Relaxed crystal structures

ThBeGa2B (I4mm), relaxed in r2SCAN:
{"group": "I4mm", "cell": {"a": 3.979, "c": 9.634}, "sites": [["Th", "2a", 0, 0, 0], ["Ga", "4b", 0, 0.5, 0.2568], ["B", "2a", 0, 0, 0.4052], ["Be", "2a", 0, 0, 0.6163]]}

ThBeGa2Si (I4mm), relaxed in r2SCAN:
{"group": "I4mm", "cell": {"a": 4.146, "c": 10.16}, "sites": [["Th", "2a", 0, 0, 0], ["Ga", "4b", 0, 0.5, 0.2511], ["Si", "2a", 0, 0, 0.416], ["Be", "2a", 0, 0, 0.6375]]}

ThCoBeGa2 (I4mm), relaxed in r2SCAN:
{"group": "I4mm", "cell": {"a": 4.029, "c": 10.288}, "sites": [["Th", "2a", 0, 0, 0], ["Ga", "4b", 0, 0.5, 0.2488], ["Co", "2a", 0, 0, 0.3885], ["Be", "2a", 0, 0, 0.6079]]}

ThGa2B2 (I4/mmm), relaxed in r2SCAN:
{"group": "I4/mmm", "cell": {"a": 3.847, "c": 9.976}, "sites": [["Th", "2a", 0, 0, 0], ["Ga", "4d", 0, 0.5, 0.25], ["B", "4e", 0, 0, 0.4124]]}
